Relaxed point defects in Li6CdGe3Te2S4Se4 (C2)

Each is one defect in a periodic cell, named by the atoms that it adds and removes. Nearby atoms may have rearranged, and its site needn't be the most stable one. Unless it was free, the lattice is the bulk crystal's, which may come from another functional.

One interstitial S atom (Cd3Ge9Li18S13Se12Te6, charge -1, atomic moments summing to 0.6 μB), loosely relaxed in r2SCAN:
61
Lattice="6.3292 -8.8372 0.0186 6.3292 8.8372 0.0186 -0.007 0 12.7928" pbc="T T T"
Ge 6.264 2.891 0.02
S 5.337 6.891 0.307
S 4.421 -4.423 0.571
S 4.537 1.668 0.606
Li 2.757 -2.739 1.066
Li 8.988 0.756 1.215
Li 2.746 3.208 1.233
S 9.014 -1.54 1.276
Te 6.989 -7.493 1.914
Te 6.889 4.458 2.045
Te 6.752 -1.781 2.115
Li 4.965 -5.558 2.581
Li 10.871 -2.471 2.584
Li 4.892 0.438 2.594
Se 3.237 -1.416 3.197
Se 9.571 1.647 3.422
Se 3.185 4.405 3.437
Ge 1.327 -0.247 3.874
Ge 7.637 2.819 3.956
Ge 7.657 -3.216 4.175
S 5.842 7.379 4.388
S 5.837 -4.481 4.541
S 5.892 1.508 4.473
Li 3.891 -3.118 4.962
Li 10.224 -0.164 5.068
Li 3.924 2.747 5.141
Se 1.99 1.163 5.659
Se 8.29 4.254 5.725
Se 8.387 -1.713 5.894
Cd 6.298 -6.121 6.447
Cd 6.35 -0.106 6.436
Cd 6.274 5.834 6.414
Se 4.292 -1.691 6.987
Se 4.309 4.214 7.145
Se 10.617 1.16 7.207
Li 8.727 2.791 7.741
Li 2.413 -0.173 7.773
Li 8.741 -3.112 7.937
S 6.761 -4.433 8.32
S 6.791 1.518 8.387
S 6.777 7.383 8.413
Ge 4.979 -3.136 8.752
Ge 5.017 2.781 8.901
Ge 11.307 -0.255 8.979
Se 9.431 4.481 9.44
Se 3.127 1.55 9.466
Se 9.413 -1.406 9.669
Li 7.678 -5.641 10.174
Li 7.691 0.331 10.262
Li 7.76 6.169 10.27
Te 5.728 -1.636 10.747
Te 5.535 4.47 10.846
Te 5.677 -7.482 10.908
Li 3.848 0.372 11.53
Li 9.836 3.217 11.561
Li 9.535 -2.599 11.94
S 2.233 -1.252 12.022
S 8.014 1.76 12.142
S 7.988 -4.506 12.22
Ge 6.215 -3.299 12.738
Ge 0.362 -0.327 12.657

One interstitial Se atom (Cd3Ge9Li18S12Se13Te6, charge -2), relaxed in r2SCAN:
61
Lattice="6.3292 -8.8372 0.0186 6.3292 8.8372 0.0186 -0.007 0 12.7928" pbc="T T T"
Ge 6.259 2.875 0.024
S 5.336 6.952 0.336
S 4.395 -4.441 0.482
S 4.524 1.674 0.626
Li 2.776 -2.756 0.995
Li 9.105 0.864 1.182
Se 9.041 -1.55 1.344
Li 2.737 3.27 1.279
Te 6.976 -7.448 1.926
Te 6.899 4.463 2.022
Te 6.656 -1.94 2.25
Li 4.993 -5.394 2.56
Li 4.985 0.347 2.561
Li 4.612 6.222 2.627
Se 3.193 -1.429 3.14
Se 9.616 1.728 3.434
Se 3.185 4.365 3.561
Ge 1.308 -0.252 3.856
Ge 7.638 2.829 3.943
Ge 7.687 -3.168 4.322
S 5.816 7.394 4.396
S 5.915 1.494 4.46
S 5.86 -4.525 4.617
Li 3.888 -3.169 4.873
Li 10.186 -0.149 5.047
Li 3.94 2.693 5.191
Se 1.984 1.118 5.667
Se 8.253 4.278 5.709
Se 8.488 -1.699 6.091
Cd 6.405 -0.124 6.426
Cd 6.242 5.859 6.42
Cd 6.3 -6.169 6.462
Se 4.289 -1.675 6.816
Se 10.607 1.146 7.229
Se 4.299 4.219 7.171
Li 8.722 2.793 7.697
Li 2.441 -0.218 7.766
Li 8.74 -3.135 8.075
S 6.744 -4.453 8.295
S 6.795 1.537 8.374
S 6.758 7.387 8.432
Ge 4.961 -3.102 8.618
Ge 5.019 2.78 8.905
Ge 11.287 -0.251 9.018
Se 9.392 4.525 9.322
Se 3.121 1.552 9.453
Se 9.414 -1.398 9.765
Li 7.664 -5.624 10.168
Li 7.617 0.301 10.256
Li 7.764 6.182 10.266
Te 5.674 -1.654 10.605
Te 5.676 -7.45 10.911
Te 5.539 4.474 10.858
Li 3.889 0.372 11.508
Li 9.79 3.273 11.464
Li 9.546 -2.725 11.947
S 2.233 -1.216 11.995
S 8 1.758 12.112
S 7.947 -4.555 12.219
Ge 6.202 -3.208 12.707
Ge 0.377 -0.282 12.666

One interstitial Se atom (Cd3Ge9Li18S12Se13Te6, charge -1, atomic moments summing to 0.6 μB), loosely relaxed in r2SCAN:
61
Lattice="6.3292 -8.8372 0.0186 6.3292 8.8372 0.0186 -0.007 0 12.7928" pbc="T T T"
Ge 6.255 2.887 0.022
S 5.356 6.909 0.298
S 4.409 -4.428 0.575
S 4.528 1.673 0.616
Li 2.77 -2.723 1.064
Se 9.221 -1.526 1.197
Li 9.089 0.892 1.187
Li 2.739 3.211 1.251
Te 6.969 -7.47 1.94
Te 6.917 4.45 2.039
Te 6.76 -1.758 2.123
Li 4.947 -5.531 2.595
Li 4.9 0.417 2.59
Li 4.682 6.228 2.624
Se 3.216 -1.403 3.2
Se 9.572 1.664 3.452
Se 3.167 4.378 3.459
Ge 1.313 -0.249 3.889
Ge 7.631 2.821 3.973
Ge 7.648 -3.206 4.162
S 5.833 7.383 4.415
S 5.83 -4.473 4.545
S 5.885 1.513 4.472
Li 3.88 -3.111 4.953
Li 10.206 -0.172 5.059
Li 3.911 2.728 5.156
Se 1.973 1.16 5.674
Se 8.275 4.267 5.732
Se 8.382 -1.714 5.892
Cd 6.281 -6.117 6.444
Cd 6.346 -0.113 6.431
Cd 6.262 5.838 6.436
Se 4.28 -1.682 6.968
Se 10.603 1.161 7.205
Se 4.297 4.207 7.15
Li 8.716 2.797 7.742
Li 2.409 -0.181 7.779
Li 8.721 -3.12 7.927
S 6.745 -4.438 8.318
S 6.783 1.514 8.383
S 6.767 7.388 8.428
Ge 4.971 -3.12 8.745
Ge 5.007 2.768 8.897
Ge 11.289 -0.256 8.977
Se 9.412 4.501 9.424
Se 3.119 1.545 9.477
Se 9.394 -1.409 9.653
Li 7.657 -5.648 10.17
Li 7.673 0.317 10.263
Li 7.757 6.187 10.278
Te 5.729 -1.647 10.755
Te 5.54 4.459 10.838
Te 5.65 -7.467 10.911
Li 3.869 0.369 11.533
Li 9.808 3.248 11.545
Li 9.578 -2.753 11.809
S 2.232 -1.235 12.027
S 8 1.765 12.125
S 7.958 -4.552 12.233
Ge 0.376 -0.281 12.663
Ge 6.214 -3.296 12.761

One interstitial Te atom (Cd3Ge9Li18S12Se12Te7, charge -2), loosely relaxed in r2SCAN:
61
Lattice="6.3292 -8.8372 0.0186 6.3292 8.8372 0.0186 -0.007 0 12.7928" pbc="T T T"
Ge 6.336 2.513 0.022
Ge 4.994 -2.502 0.445
S 4.627 1.273 0.594
S 10.949 -1.186 0.658
S 3.619 -4.448 0.773
Li 2.154 -2.715 1.307
Li 9.208 0.359 1.3
Li 3.081 3.06 1.263
Te 6.624 4.194 2.043
Te 7.016 -7.309 2.059
Te 7.292 -1.451 2.108
Li 4.839 -5.442 2.523
Li 4.739 6.343 2.617
Li 5.134 0.142 2.668
Se 3.175 -1.437 3.215
Se 9.592 1.616 3.429
Se 3.277 4.484 3.415
Ge 1.326 -0.213 3.904
Ge 7.723 -3.093 3.986
Ge 7.631 2.719 3.993
S 5.914 -4.364 4.416
S 5.863 7.375 4.46
S 5.869 1.473 4.554
Li 3.94 -3.1 4.919
Li 10.237 -0.159 5.12
Li 3.939 2.791 5.127
Se 2.026 1.204 5.691
Se 8.335 4.24 5.669
Se 8.414 -1.759 5.85
Cd 6.36 -5.988 6.367
Cd 6.338 5.806 6.433
Cd 6.397 -0.169 6.464
Se 4.348 -1.759 6.995
Se 10.717 1.232 7.161
Se 4.359 4.212 7.188
Li 2.487 -0.206 7.727
Li 8.841 2.873 7.743
Li 8.769 -3.118 7.911
S 6.885 1.579 8.315
S 6.817 -4.427 8.36
S 6.86 7.359 8.401
Ge 5.064 -3.104 8.833
Ge 11.419 -0.2 8.949
Ge 5.073 2.737 8.897
Se 3.168 1.523 9.43
Se 3.154 -4.292 9.473
Se 9.502 -1.377 9.553
Li 7.769 0.332 10.137
Li 7.949 -5.502 10.231
Li 7.786 6.207 10.299
Te 5.769 -1.451 10.622
Te 5.727 -7.288 10.796
Te 5.789 4.279 10.922
Li 3.648 0.15 11.494
Li 9.738 3.157 11.617
Li 9.832 -2.454 11.775
S 8.844 -4.523 12.162
S 1.781 -1.265 12.226
S 8.13 1.421 12.22
Te 6.482 -4.65 12.798
Ge 0.05 -0.038 12.788

One interstitial Te atom (Cd3Ge9Li18S12Se12Te7, charge -1, atomic moments summing to 0.6 μB), relaxed in r2SCAN:
61
Lattice="6.3292 -8.8372 0.0186 6.3292 8.8372 0.0186 -0.007 0 12.7928" pbc="T T T"
Ge 6.384 2.553 0.019
Ge 6.334 8.745 0.027
Ge 5.395 -2.59 0.329
S 4.699 1.271 0.587
S 10.91 -1.254 0.671
S 3.824 -4.195 0.803
Li 9.116 0.25 1.242
Li 3.111 3.024 1.236
Li 2.217 -2.612 1.324
Te 6.701 4.238 2.022
Te 6.998 -7.371 2.065
Te 7.044 -1.401 2.222
Li 4.841 -5.482 2.55
Li 4.802 6.294 2.631
Li 4.956 0.283 2.767
Se 3.157 -1.409 3.286
Se 9.526 1.57 3.354
Se 3.229 4.497 3.353
Ge 7.676 -3.14 4.019
Ge 1.283 -0.221 3.952
Ge 7.615 2.731 3.986
S 5.888 -4.409 4.456
S 5.838 7.363 4.499
S 5.839 1.536 4.594
Li 3.926 -3.122 4.93
Li 10.228 -0.14 5.096
Li 3.887 2.842 5.116
Se 1.994 1.222 5.703
Se 8.351 4.206 5.683
Se 8.403 -1.759 5.822
Cd 6.334 -6.002 6.432
Cd 6.383 -0.17 6.445
Cd 6.353 5.773 6.443
Se 4.328 -1.752 6.983
Se 10.668 1.224 7.163
Se 4.361 4.205 7.19
Li 2.448 -0.215 7.711
Li 8.788 2.833 7.778
Li 8.772 -3.118 7.878
S 6.804 -4.382 8.369
S 6.859 1.503 8.354
S 6.814 7.366 8.395
Ge 5.02 -3.102 8.814
Ge 11.353 -0.226 8.928
Ge 5.063 2.71 8.884
Se 3.137 1.525 9.388
Se 3.138 -4.302 9.476
Se 9.451 -1.406 9.551
Li 7.935 -5.508 10.177
Li 7.763 0.31 10.237
Li 7.806 6.245 10.27
Te 5.588 -1.389 10.656
Te 5.69 -7.357 10.788
Te 5.861 4.264 10.873
Li 3.495 0.276 11.532
Li 10.077 -2.532 11.662
Li 9.824 3.28 11.676
S 9.052 -4.575 12.055
S 1.75 -1.27 12.216
S 8.221 1.526 12.232
Te 6.75 -4.753 12.737

One interstitial Cd atom (Cd4Ge9Li18S12Se12Te6, charge +2), relaxed in r2SCAN:
61
Lattice="6.3292 -8.8372 0.0186 6.3292 8.8372 0.0186 -0.007 0 12.7928" pbc="T T T"
Ge 6.282 -3.186 0.034
S 4.549 -4.385 0.594
S 10.755 -1.464 0.605
S 4.496 1.474 0.604
Li 4.098 4.979 0.697
Li 2.76 -2.776 1.152
Li 9.057 0.247 1.181
Cd 2.428 2.815 1.31
Te 6.939 -1.515 1.936
Te 6.891 4.363 1.954
Te 6.615 -7.598 2.055
Li 4.738 -5.465 2.672
Li 4.885 0.275 2.656
Li 4.957 6.413 2.758
Se 9.549 -4.285 3.248
Se 3.156 -1.427 3.261
Se 9.446 1.573 3.285
Ge 7.583 -3.096 3.917
Ge 1.319 -0.255 4.021
Ge 7.566 2.737 3.976
S 5.875 -4.391 4.447
S 5.808 1.489 4.484
S 5.841 7.444 4.627
Li 3.913 -3.066 5.06
Li 10.206 -0.036 5.088
Li 3.946 2.865 5.062
Se 8.335 -1.704 5.648
Se 2.043 1.287 5.643
Se 8.294 4.208 5.67
Cd 6.361 -5.982 6.448
Cd 6.297 -0.137 6.451
Cd 6.31 5.743 6.529
Se 10.637 1.344 7.145
Se 4.288 -1.72 7.164
Se 4.238 4.213 7.174
Li 8.644 -3.083 7.749
Li 2.374 -0.123 7.749
Li 8.67 2.842 7.782
S 6.756 -4.395 8.429
S 6.703 1.548 8.377
S 6.749 7.439 8.409
Ge 11.287 -0.153 8.845
Ge 4.946 -3.186 8.898
Ge 4.888 2.722 8.884
Se 9.325 -1.283 9.354
Se 3.035 1.506 9.549
Se 9.385 4.473 9.564
Li 7.654 0.372 10.193
Li 7.672 6.179 10.225
Li 7.669 -5.635 10.265
Te 5.569 -7.454 10.915
Te 5.68 -1.569 10.866
Te 5.574 4.357 10.898
Li 9.647 -2.457 11.433
Li 3.501 0.125 11.6
Li 9.764 3.162 11.679
S 8.161 -4.294 12.245
S 1.729 -1.443 12.218
S 8.015 1.53 12.226
Ge 6.248 8.483 12.739
Ge 6.274 2.697 12.806

One interstitial Cd atom (Cd4Ge9Li18S12Se12Te6, charge +1, atomic moments summing to 0.6 μB), loosely relaxed in r2SCAN:
61
Lattice="6.3292 -8.8372 0.0186 6.3292 8.8372 0.0186 -0.007 0 12.7928" pbc="T T T"
Ge 6.278 -3.205 0.038
Ge 6.291 2.719 0.019
S 4.535 -4.381 0.614
S 10.735 -1.498 0.562
S 4.506 1.503 0.623
Li 4.038 4.989 0.691
Li 9.08 0.213 1.134
Li 2.779 -2.713 1.19
Cd 2.391 2.798 1.351
Te 6.946 -1.52 1.928
Te 6.9 4.384 1.956
Te 6.66 -7.669 2.173
Li 4.854 -5.533 2.655
Li 4.901 0.268 2.656
Li 4.994 6.457 2.714
Se 9.447 1.581 3.228
Se 9.567 -4.279 3.265
Se 3.191 -1.401 3.347
Ge 7.593 -3.099 3.922
Ge 7.581 2.747 3.954
Ge 1.369 -0.182 4.15
S 5.881 -4.381 4.467
S 5.818 1.503 4.477
S 5.878 7.423 4.632
Li 10.217 -0.081 4.978
Li 3.913 -3.075 5.073
Li 3.934 2.849 5.086
Se 8.333 -1.687 5.642
Se 8.288 4.203 5.669
Se 2.109 1.289 5.863
Cd 6.365 -6.002 6.451
Cd 6.293 -0.119 6.451
Cd 6.288 5.733 6.513
Se 10.584 1.342 6.976
Se 4.287 -1.705 7.178
Se 4.227 4.203 7.197
Li 8.629 -3.083 7.735
Li 8.679 2.831 7.762
Li 2.366 -0.169 7.881
S 6.744 -4.389 8.421
S 6.7 1.558 8.386
S 6.689 7.423 8.385
Ge 11.231 -0.107 8.734
Ge 4.936 -3.184 8.9
Ge 4.881 2.722 8.913
Se 9.281 -1.264 9.298
Se 9.364 4.484 9.543
Se 3.047 1.508 9.629
Li 7.642 0.371 10.203
Li 7.65 6.203 10.209
Li 7.613 -5.662 10.26
Te 5.517 -7.458 10.747
Te 5.676 -1.573 10.881
Te 5.574 4.37 10.895
Li 9.652 -2.447 11.391
Li 9.812 3.159 11.648
Li 3.49 0.095 11.665
S 8.145 -4.323 12.242
S 1.742 -1.484 12.197
S 8.027 1.555 12.215
Ge 6.251 8.528 12.693

One interstitial Ge atom (Cd3Ge10Li18S12Se12Te6, charge +4), loosely relaxed in r2SCAN:
61
Lattice="6.3292 -8.8372 0.0186 6.3292 8.8372 0.0186 -0.007 0 12.7928" pbc="T T T"
Ge 6.337 -2.774 0.021
Ge 6.329 2.58 0.02
S 4.75 -4.35 0.601
S 4.536 1.485 0.6
S 10.914 -1.463 0.747
Li 9.183 0.2 1.148
Li 3.164 3.347 1.096
Li 2.421 -2.659 1.211
Te 7.225 -7.454 1.824
Te 6.953 4.266 1.938
Te 7.004 -1.389 2.067
Li 4.883 0.442 2.674
Li 5.008 6.138 2.704
Li 4.942 -5.568 2.793
Se 3.105 -1.293 3.224
Se 9.602 1.531 3.223
Se 9.537 -4.342 3.308
Ge 7.723 2.713 3.911
Ge 7.706 -3.115 3.988
Ge 1.383 -0.389 4.408
S 5.885 -4.285 4.474
S 5.936 1.523 4.477
S 5.833 7.403 4.589
Li 3.946 -2.99 5.027
Li 10.206 -0.067 5.001
Li 4.04 2.879 5.046
Se 8.424 4.197 5.62
Se 8.376 -1.646 5.698
Se 2.038 1.352 5.742
Cd 6.328 -5.879 6.415
Cd 6.322 -0.116 6.42
Cd 6.319 5.532 6.416
Se 4.272 -1.656 7.139
Se 10.619 1.351 7.079
Se 4.22 4.186 7.212
Li 8.705 -2.993 7.799
Li 2.445 -0.065 7.826
Li 8.618 2.882 7.777
S 6.819 7.402 8.236
S 6.768 -4.289 8.361
Ge 11.272 -0.382 8.425
S 6.719 1.528 8.353
Ge 4.946 -3.121 8.85
Ge 4.929 2.709 8.925
Se 3.121 -4.355 9.529
Se 9.544 -1.292 9.601
Se 3.054 1.523 9.614
Li 7.727 -5.564 10.036
Li 7.65 6.134 10.119
Li 7.773 0.447 10.154
Te 5.656 -1.393 10.769
Te 5.703 4.266 10.894
Te 5.421 -7.46 10.992
Li 10.23 -2.659 11.613
Li 3.477 0.195 11.686
Li 9.481 3.351 11.751
S 1.742 -1.464 12.076
S 7.914 -4.352 12.232
S 8.114 1.482 12.231
Ge 6.323 -5.872 12.802
Ge 6.324 8.454 12.806

One interstitial Ge atom (Cd3Ge10Li18S12Se12Te6, charge +2), loosely relaxed in r2SCAN:
61
Lattice="6.3292 -8.8372 0.0186 6.3292 8.8372 0.0186 -0.007 0 12.7928" pbc="T T T"
Ge 6.385 8.616 0.054
S 4.548 1.555 0.529
S 4.586 -4.347 0.599
S 10.874 -1.35 0.726
Li 9.352 0.592 0.876
Li 2.924 -2.658 1.104
Li 2.846 3.19 1.079
Te 7.19 4.225 1.811
Te 7.047 -7.395 1.949
Te 6.851 -1.553 2.016
Li 4.813 0.383 2.543
Li 5.302 5.945 2.472
Li 4.974 -5.623 2.561
Ge 9.593 -1.234 3.098
Se 9.47 -4.272 3.262
Se 3.219 -1.415 3.281
Se 9.562 1.461 3.341
Ge 1.353 -0.176 3.893
Ge 7.592 2.711 3.914
Ge 7.468 -3.258 3.979
S 5.804 1.512 4.38
S 5.83 7.406 4.36
S 5.77 -4.51 4.532
Li 3.877 -3.085 5.05
Li 3.886 2.854 5.01
Li 10.468 0.019 5.374
Se 8.233 -1.66 5.608
Se 8.286 4.175 5.62
Se 1.993 1.259 5.653
Cd 6.179 -0.043 6.404
Cd 6.261 5.758 6.417
Cd 6.368 -6.025 6.584
Se 4.275 -1.704 7.122
Se 4.24 4.199 7.1
Se 10.609 1.363 7.356
Li 2.397 -0.115 7.749
Li 8.749 -3.019 7.783
Li 8.619 2.907 7.807
S 6.71 1.553 8.323
S 6.754 7.441 8.313
S 6.799 -4.293 8.404
Ge 4.97 -3.114 8.896
Ge 4.915 2.76 8.864
Ge 11.315 -0.209 8.981
Se 3.086 -4.303 9.517
Se 3.042 1.556 9.503
Se 9.456 -1.441 9.582
Li 7.676 0.243 10.075
Li 7.699 -5.558 10.232
Li 7.692 6.232 10.159
Te 5.645 4.378 10.825
Te 5.648 -7.44 10.946
Te 5.636 -1.504 10.885
Li 3.457 0.218 11.613
Li 9.818 3.24 11.625
Li 9.877 -2.708 11.706
S 8.09 1.549 11.995
S 8.148 -4.302 12.201
S 1.733 -1.45 12.202
Ge 6.342 -3.219 12.744
Ge 6.32 2.646 12.666

S in place of one Li atom (Cd3Ge9Li17S13Se12Te6, charge +1), loosely relaxed in r2SCAN:
60
Lattice="6.3292 -8.8372 0.0186 6.3292 8.8372 0.0186 -0.007 0 12.7928" pbc="T T T"
Ge 6.335 8.516 0.028
Ge 6.114 -2.854 0.095
S 4.894 1.125 0.451
S 4.584 -4.294 0.618
S 10.846 -1.412 0.6
S 8.528 -5.013 1.204
Li 2.706 -2.809 1.191
Li 9.133 0.236 1.154
Te 6.923 4.252 1.922
Te 6.904 -7.607 2.047
Te 6.766 -1.264 2.062
Li 5.115 6.278 2.512
Li 4.957 -5.595 2.597
Li 4.569 0.482 2.694
Se 9.424 -4.084 3.057
Se 3.148 -1.492 3.314
Se 9.541 1.544 3.292
Ge 7.456 -2.957 3.934
Ge 7.65 2.722 3.934
Ge 1.254 -0.341 3.981
S 5.88 -4.405 4.467
S 5.845 1.51 4.459
S 5.783 7.302 4.544
Li 3.911 2.808 5.02
Li 3.899 -3.136 5.059
Li 10.253 -0.08 5.078
Se 2.011 1.214 5.625
Se 8.351 -1.692 5.693
Se 8.322 4.151 5.692
Cd 6.31 -0.09 6.423
Cd 6.421 -5.983 6.484
Cd 6.348 5.723 6.496
Se 4.351 -1.727 7.117
Se 4.296 4.172 7.133
Se 10.711 1.287 7.168
Li 2.441 -0.136 7.742
Li 8.754 -3.068 7.787
Li 8.75 2.801 7.795
S 6.785 1.496 8.382
S 6.834 7.399 8.389
S 6.852 -4.374 8.462
Ge 5.024 -3.158 8.883
Ge 11.401 -0.17 8.894
Ge 4.988 2.713 8.882
Se 3.143 -4.35 9.511
Se 9.495 -1.365 9.49
Se 3.072 1.56 9.504
Li 7.814 0.342 10.235
Li 7.726 6.147 10.231
Li 7.8 -5.548 10.343
Te 5.619 -1.417 10.785
Te 5.755 -7.437 10.917
Te 5.693 4.254 10.887
Li 10.151 -2.604 11.521
Li 3.396 0.224 11.608
Li 9.999 3.245 11.62
S 1.769 -1.467 12.215
S 8.345 1.62 12.152
S 8.146 -3.811 12.351
Ge 6.453 2.539 12.754

S in place of one Li atom (Cd3Ge9Li17S13Se12Te6, charge +3), loosely relaxed in r2SCAN:
60
Lattice="6.3292 -8.8372 0.0186 6.3292 8.8372 0.0186 -0.007 0 12.7928" pbc="T T T"
Ge 6.03 -3.057 0.19
S 4.708 1.327 0.522
S 4.332 -4.286 0.659
S 10.972 -1.242 0.678
Li 9.132 0.276 1.109
Li 2.582 -2.655 1.187
S 8.649 -5.535 1.287
Te 6.93 4.268 1.945
Te 6.633 -7.332 2.002
Te 6.9 -1.416 1.999
Li 5.13 6.257 2.528
Li 4.547 -5.386 2.73
Li 4.88 0.435 2.673
Se 9.336 -4.359 3.105
Se 3.181 -1.29 3.212
Se 9.496 1.439 3.291
Ge 7.404 -3.06 3.948
Ge 7.669 2.724 3.949
Ge 1.352 -0.165 4.01
S 5.883 7.455 4.448
S 5.769 -4.391 4.502
S 5.936 1.458 4.514
Li 3.881 -2.933 5.043
Li 10.267 -0.121 5.079
Li 4.022 2.75 5.087
Se 8.431 -1.831 5.634
Se 8.399 4.214 5.626
Se 2.009 1.344 5.663
Cd 6.412 5.789 6.439
Cd 6.291 -6.011 6.52
Cd 6.448 -0.131 6.486
Se 4.378 4.222 7.098
Se 4.423 -1.686 7.171
Se 10.605 1.235 7.151
Li 2.473 -0.121 7.72
Li 8.779 -3.126 7.812
Li 8.759 2.886 7.763
S 6.847 7.441 8.349
S 6.838 -4.412 8.43
S 6.863 1.543 8.379
Ge 11.357 -0.223 8.848
Ge 5.055 2.752 8.842
Ge 5.028 -3.195 8.888
Se 3.116 -4.313 9.523
Se 9.502 -1.434 9.545
Se 3.184 1.533 9.457
Li 7.812 -5.688 10.22
Li 7.896 0.378 10.177
Li 7.721 6.222 10.227
Te 5.663 -7.362 10.786
Te 5.847 -1.595 10.86
Te 5.678 4.328 10.888
Li 3.647 0.198 11.509
Li 9.839 3.21 11.623
Li 10.046 -2.621 11.694
S 1.841 -1.29 12.169
S 8.2 1.571 12.174
S 7.981 -4.341 12.526
Ge 6.373 8.658 12.627
Ge 6.373 2.612 12.754

S in place of one Li atom (Cd3Ge9Li17S13Se12Te6, charge -1), loosely relaxed in r2SCAN:
60
Lattice="6.3292 -8.8372 0.0186 6.3292 8.8372 0.0186 -0.007 0 12.7928" pbc="T T T"
Ge 6.307 -3.08 0.043
Ge 6.254 8.57 0.083
S 5.444 1.122 0.263
S 4.499 -4.203 0.613
S 10.764 -1.349 0.666
S 3.53 1.64 0.876
Li 2.791 -2.627 1.219
Li 9.052 0.28 1.175
Te 6.988 4.425 1.946
Te 6.89 -7.389 1.96
Te 6.872 -1.45 2.05
Li 4.869 -5.489 2.585
Li 4.664 0.479 2.604
Li 4.78 6.146 2.597
Se 9.379 -4.396 3.214
Se 9.501 1.605 3.301
Se 3.126 -1.372 3.366
Ge 7.618 -3.132 3.927
Ge 1.22 -0.165 3.912
Ge 7.615 2.798 3.928
S 5.808 1.593 4.435
S 5.763 7.416 4.429
S 5.789 -4.321 4.482
Li 3.82 2.901 5.002
Li 3.86 -3.028 5.092
Li 10.183 -0.074 5.065
Se 8.302 -1.659 5.691
Se 1.92 1.29 5.663
Se 8.28 4.228 5.699
Cd 6.274 -5.933 6.42
Cd 6.317 -0.038 6.375
Cd 6.264 5.826 6.389
Se 4.313 -1.613 7.134
Se 4.292 4.21 7.149
Se 10.614 1.271 7.196
Li 8.727 -3.008 7.784
Li 2.391 -0.043 7.764
Li 8.72 2.87 7.805
S 6.779 7.446 8.332
S 6.784 -4.326 8.387
S 6.794 1.541 8.386
Ge 5.011 -3.059 8.888
Ge 11.329 -0.174 8.938
Ge 5.006 2.769 8.902
Se 3.124 -4.274 9.494
Se 3.099 1.616 9.545
Se 9.477 -1.411 9.607
Li 7.707 6.24 10.181
Li 7.802 -5.418 10.284
Li 7.764 0.337 10.266
Te 5.82 -7.439 10.866
Te 5.6 -1.435 10.859
Te 5.699 4.409 10.86
Li 10.196 3.333 11.553
Li 3.254 0.276 11.739
Li 9.811 -2.768 11.774
S 8.552 1.73 12.076
S 1.636 -1.493 12.245
S 8.022 -4.276 12.333
Ge 6.765 2.843 12.659

S in place of one Li atom (Cd3Ge9Li17S13Se12Te6, charge -3), loosely relaxed in r2SCAN:
60
Lattice="6.3292 -8.8372 0.0186 6.3292 8.8372 0.0186 -0.007 0 12.7928" pbc="T T T"
Ge 6.498 -3.185 0.092
Ge 6.53 2.797 0.096
S 11.017 -1.233 0.593
S 4.719 -4.25 0.733
S 4.73 1.665 0.72
Li 3.047 -2.477 0.803
Li 2.938 3.225 1.237
Li 9.447 0.568 1.37
Te 7.358 4.676 1.605
Te 7.031 -7.262 1.946
Te 7.206 -1.443 1.932
Li 5.182 6.173 2.461
Li 4.942 0.197 2.683
Se 3.117 -1.511 3.203
S 10.164 1.91 3.216
Se 3.385 4.567 3.344
Li 3.592 -4.4 3.499
Se 8.058 1.325 3.722
Ge 1.316 -0.18 3.815
Ge 7.765 -3.104 3.956
Ge 6.59 3.229 4.235
S 6.006 -4.371 4.299
S 5.815 7.486 4.381
S 5.266 1.169 4.778
Li 10.276 0.158 4.898
Li 3.681 2.815 5.163
Se 1.812 1.219 5.685
Se 8.376 4.327 5.71
Se 8.453 -1.698 5.753
Cd 6.2 -5.868 6.315
Cd 6.474 5.957 6.364
Cd 6.311 -0.259 6.49
Se 4.397 4.307 7.14
Se 4.32 -1.874 7.16
Se 10.58 1.343 7.19
Li 2.528 -0.133 7.719
Li 8.762 -3.057 7.845
Li 8.695 3.006 7.783
S 6.8 -4.39 8.407
S 6.851 1.538 8.364
S 6.806 7.529 8.397
Ge 5.082 2.81 8.838
Ge 11.348 -0.076 8.922
Ge 5.007 -3.151 8.968
Se 3.216 1.569 9.485
Se 9.504 -1.336 9.594
Se 3.163 -4.364 9.715
Li 7.815 -5.578 10.23
Li 7.784 0.382 10.241
Li 7.746 6.234 10.214
Te 5.687 -7.285 10.888
Te 5.806 -1.533 10.915
Te 5.758 4.329 10.859
Li 10.013 -2.662 11.71
Li 3.757 0.44 11.675
Li 9.897 3.258 11.912
S 1.938 -1.115 11.98
S 8.277 -4.316 12.213
S 8.219 1.536 12.259
Ge 0.151 -0.097 12.775

S in place of one Li atom (Cd3Ge9Li17S13Se12Te6, charge +2, atomic moments summing to 0.6 μB), loosely relaxed in r2SCAN:
60
Lattice="6.3292 -8.8372 0.0186 6.3292 8.8372 0.0186 -0.007 0 12.7928" pbc="T T T"
Ge 6.102 -2.948 0.135
S 4.768 1.22 0.511
S 4.506 -4.316 0.626
S 10.877 -1.376 0.607
Li 9.118 0.223 1.133
S 8.753 -5.185 1.209
Li 2.674 -2.762 1.172
Te 6.93 4.262 1.93
Te 6.671 -7.527 2.044
Te 6.805 -1.325 2.034
Li 5.128 6.285 2.513
Li 4.734 -5.466 2.68
Li 4.72 0.457 2.721
Se 9.419 -4.124 3.073
Se 3.155 -1.403 3.247
Se 9.514 1.486 3.287
Ge 7.431 -2.979 3.937
Ge 7.657 2.724 3.942
Ge 1.296 -0.268 3.991
S 5.838 -4.385 4.487
S 5.89 1.493 4.505
S 5.825 7.365 4.506
Li 3.892 -3.028 5.049
Li 3.957 2.813 5.019
Li 10.257 -0.101 5.082
Se 2.015 1.284 5.618
Se 8.383 -1.751 5.678
Se 8.372 4.176 5.662
Cd 6.371 -5.988 6.505
Cd 6.376 -0.109 6.467
Cd 6.385 5.742 6.475
Se 4.38 -1.708 7.147
Se 4.337 4.185 7.122
Se 10.67 1.274 7.155
Li 2.452 -0.118 7.714
Li 8.762 -3.113 7.795
Li 8.754 2.838 7.786
S 6.826 1.511 8.392
S 6.842 7.422 8.366
S 6.84 -4.399 8.466
Ge 5.025 -3.172 8.891
Ge 11.379 -0.193 8.864
Ge 5.018 2.717 8.871
Se 3.127 -4.331 9.521
Se 9.49 -1.395 9.491
Se 3.116 1.539 9.483
Li 7.842 0.343 10.221
Li 7.726 6.192 10.225
Li 7.806 -5.62 10.316
Te 5.718 -1.499 10.819
Te 5.702 -7.415 10.863
Te 5.693 4.284 10.887
Li 10.095 -2.624 11.558
Li 3.505 0.198 11.561
Li 9.913 3.212 11.62
S 1.794 -1.398 12.202
S 8.256 1.586 12.178
S 8.135 -3.998 12.433
Ge 6.325 8.552 12.715
Ge 6.387 2.559 12.77
